Relaxed structures from a DFT study of Al(CH3)3 adsorbed on Al-terminated θ-CuAl2(001) precovered with 2.2 dmap per nm²

They can include metastable forms and reference structures, such as a clean host or a free molecule. Learned potentials proposed many of the starting structures, and made any amorphous part.

A slab (Al81C23Cu30H57N4O4), relaxed in rev-vdW-DF2 with the first 60 atoms held:
199
Lattice="13.5152 0 0 0 13.5152 0 0 0 32.5" pbc="T T F"
Al 2.275 0.068 6
Al 5.474 0.428 6
Al 13.447 2.275 6
Al 3.131 2.635 6
Al 7.681 2.771 6
Al 10.88 3.131 6
Al 5.338 4.978 6
Al 8.537 5.338 6
Al 13.087 5.474 6
Al 2.771 5.834 6
Al 10.744 7.681 6
Al 0.428 8.041 6
Al 4.978 8.177 6
Al 8.177 8.537 6
Al 2.635 10.384 6
Al 5.834 10.744 6
Al 10.384 10.88 6
Al 0.068 11.24 6
Al 8.041 13.087 6
Al 11.24 13.447 6
Cu 0 0 7.218
Cu 9.461 1.352 7.218
Cu 5.406 2.703 7.218
Cu 1.352 4.055 7.218
Cu 10.812 5.406 7.218
Cu 6.758 6.758 7.218
Cu 2.703 8.109 7.218
Cu 12.164 9.461 7.218
Cu 8.109 10.812 7.218
Cu 4.055 12.164 7.218
Al 3.987 0.924 8.435
Al 7.186 1.284 8.435
Al 11.736 1.419 8.435
Al 1.419 1.779 8.435
Al 9.393 3.627 8.435
Al 12.591 3.987 8.435
Al 3.627 4.122 8.435
Al 6.826 4.482 8.435
Al 1.284 6.33 8.435
Al 4.482 6.69 8.435
Al 9.033 6.826 8.435
Al 12.232 7.186 8.435
Al 6.69 9.033 8.435
Al 9.889 9.393 8.435
Al 0.924 9.529 8.435
Al 4.122 9.889 8.435
Al 12.096 11.736 8.435
Al 1.779 12.096 8.435
Al 6.33 12.232 8.435
Al 9.529 12.591 8.435
Cu 0 0 9.653
Cu 9.461 1.352 9.653
Cu 5.406 2.703 9.653
Cu 1.352 4.055 9.653
Cu 10.812 5.406 9.653
Cu 6.758 6.758 9.653
Cu 2.703 8.109 9.653
Cu 12.164 9.461 9.653
Cu 8.109 10.812 9.653
Cu 4.055 12.164 9.653
Al 8.523 5.279 10.727
Al 5.794 10.702 10.743
Al 10.413 10.937 10.701
Al 2.248 0.031 10.847
Al 5.513 0.432 10.79
Al 13.464 2.253 10.812
Al 3.098 2.589 10.761
Al 7.682 2.723 10.813
Al 10.93 3.099 10.77
Al 5.311 4.986 10.776
Al 13.124 5.486 10.788
Al 2.741 5.841 10.816
Al 10.698 7.731 10.789
Al 0.456 8.026 10.779
Al 4.956 8.189 10.788
Al 8.193 8.567 10.836
Al 2.604 10.407 10.754
Al 8.052 13.104 10.835
Al 11.258 13.442 10.792
Al 0.054 11.252 10.855
Cu 10.868 5.448 12.119
Cu 6.808 6.825 12.114
Cu 2.688 8.043 12.146
Cu 12.23 9.473 12.135
Cu 8.106 10.822 12.129
Cu 4.031 12.216 12.149
Cu 9.443 1.332 12.162
Cu 5.5 2.658 12.157
Cu 1.353 4.106 12.154
Cu 0.009 13.439 12.182
Al 12.454 7.153 12.836
Al 1.064 9.708 12.95
Al 6.353 12.353 12.868
Al 3.841 1.035 12.961
Al 9.408 3.696 12.957
Al 12.552 3.817 12.994
Al 3.704 4.109 12.97
Al 6.912 4.54 13.007
Al 4.558 6.622 13.018
Al 9.085 6.881 12.965
Al 6.456 9.146 12.979
Al 9.799 12.495 12.976
Al 11.728 1.341 13.119
Al 1.352 1.816 13.132
Al 10.013 9.604 13.057
Al 3.974 9.957 13.134
Al 1.84 12.194 13.398
Al 7.399 1.722 13.502
Al 1.803 6.149 13.522
Al 12.287 11.623 13.485
O 6.801 0.024 14.244
O 0.082 6.681 14.237
O 9.536 8.209 14.282
H 7.933 9.123 15.228
O 12.647 11.385 15.209
H 7.844 6.6 15.415
H 0.409 0.389 15.522
H 11.181 6.845 15.457
C 8.827 8.53 15.512
C 13.326 6.724 15.648
H 6.207 11.225 15.606
H 3.911 12.692 15.637
H 2.926 0.666 15.732
N 7.621 2.107 15.709
H 8.697 3.926 15.747
H 11.796 5.185 15.658
N 2.195 6.104 15.725
H 3.658 7.625 15.655
H 1.994 8.217 15.737
H 7.957 11.56 15.687
N 1.837 12.366 15.689
C 6.722 13.334 15.665
H 5.495 2.234 15.826
H 9.71 2.454 15.75
H 6.352 3.784 15.772
H 4.127 5.26 15.782
H 11.48 0.263 15.907
H 2.794 4.085 15.922
H 10.057 10.283 15.895
H 1.142 10.387 15.938
H 2.921 10.578 15.916
H 5.713 0.118 15.999
H 8.763 0.378 16.009
C 11.93 6.232 15.977
H 13.429 7.775 15.983
C 6.97 11.886 16.05
C 8.787 2.906 16.144
H 0.615 4.785 16.087
C 2.677 7.447 16.116
C 3.021 13.148 16.095
C 6.386 2.766 16.188
C 3.138 5.084 16.226
C 8.376 7.226 16.175
C 0.615 13.058 16.202
C 7.757 0.745 16.273
C 0.86 5.839 16.3
H 6.178 8.72 16.336
C 1.976 11.016 16.272
C 12.884 12.169 16.337
H 5.662 7.019 16.449
C 9.73 9.362 16.406
H 9.27 6.668 16.494
H 10.634 8.797 16.68
C 11.687 13.052 16.711
H 10.795 12.422 16.845
C 6.185 7.839 16.992
H 11.753 6.308 17.063
H 6.932 11.771 17.145
H 8.832 2.937 17.25
H 2.759 7.523 17.217
H 13.056 11.479 17.192
H 3.124 13.144 17.198
H 0.845 13.474 17.204
H 6.376 2.815 17.294
H 3.203 5.138 17.331
H 9.19 9.629 17.326
H 7.664 0.773 17.377
H 0.871 5.987 17.398
N 7.543 7.457 17.353
H 1.996 11.077 17.378
H 11.873 0.09 17.647
H 7.045 5.403 17.711
H 5.612 8.076 17.903
C 7.514 6.283 18.211
H 8.535 6.005 18.509
H 6.935 6.504 19.12
H 8.512 5.999 21.128
C 8.698 6.451 22.114
H 9.724 6.848 22.116
H 8.029 7.328 22.182
H 7.297 3.149 22.494
H 6.061 4.13 23.273
C 7.088 3.744 23.398
Al 8.364 5.226 23.611
H 7.074 3.057 24.256
C 9.279 5.488 25.332
H 9.859 6.421 25.379
H 9.978 4.658 25.532
H 8.567 5.491 26.174
